Relaxed surfaces of ZrScPb2Ni2 (P-4m2)

Miller indices refer to the conventional cell with roughly a = 4.4 Å, c = 6.2 Å. A slab's termination, or an adsorbate's site, needn't be the most stable one. Unless it was free, the lattice is the bulk crystal's, which may come from another functional.

A (001) slab with O added as an adsorbate (Ni8OPb8Sc4Zr4), relaxed in RPBE with the first 17 atoms held:
25
Lattice="6.3133 0 0 0 6.3133 0 0 0 27.6608" pbc="T T F"
Ni 4.735 1.578 6.47
Pb 0.149 3.305 7.614
Pb 3.008 6.165 7.614
Zr 6.186 0.128 7.968
Zr 3.284 3.029 7.968
Ni 1.578 1.578 9.347
Ni 4.735 4.735 9.347
Pb 0 0 10.964
Sc 3.157 0 10.964
Sc 0 3.157 10.964
Pb 3.157 3.157 10.964
Ni 4.735 1.578 12.58
Ni 1.578 4.735 12.58
Zr 0 0 14.129
Pb 3.157 0 14.129
Pb 0 3.157 14.129
Zr 3.157 3.157 14.129
Ni 1.6 1.585 15.751
Ni 4.741 4.757 15.751
Pb 2.927 3.419 17.202
Pb 0.262 6.084 17.202
Sc 3.443 0.286 17.287
Sc 6.077 2.92 17.327
O 4.745 1.589 17.996
Ni 1.422 4.579 18.837

A (001) slab with O added as an adsorbate (Ni8OPb8Sc4Zr4), relaxed in RPBE with the first 17 atoms held:
25
Lattice="6.3133 0 0 0 6.3133 0 0 0 27.6608" pbc="T T F"
Ni 1.578 4.735 6.527
Pb 6.167 0.146 7.769
Pb 3.303 3.01 7.769
Sc 0.164 3.321 8.024
Sc 2.993 6.149 8.024
Ni 1.578 1.578 9.484
Ni 4.735 4.735 9.484
Zr 0 0 11.032
Pb 3.157 0 11.032
Pb 0 3.157 11.032
Zr 3.157 3.157 11.032
Ni 4.735 1.578 12.58
Ni 1.578 4.735 12.58
Pb 0 0 14.197
Sc 3.157 0 14.197
Sc 0 3.157 14.197
Pb 3.157 3.157 14.197
Ni 1.579 1.577 15.889
Ni 4.733 4.735 15.889
Pb 3.396 0.24 17.289
Pb 6.066 2.91 17.278
Zr 2.94 3.366 17.335
Zr 0.209 6.097 17.335
O 1.572 4.728 18.06
Ni 4.735 1.579 18.916
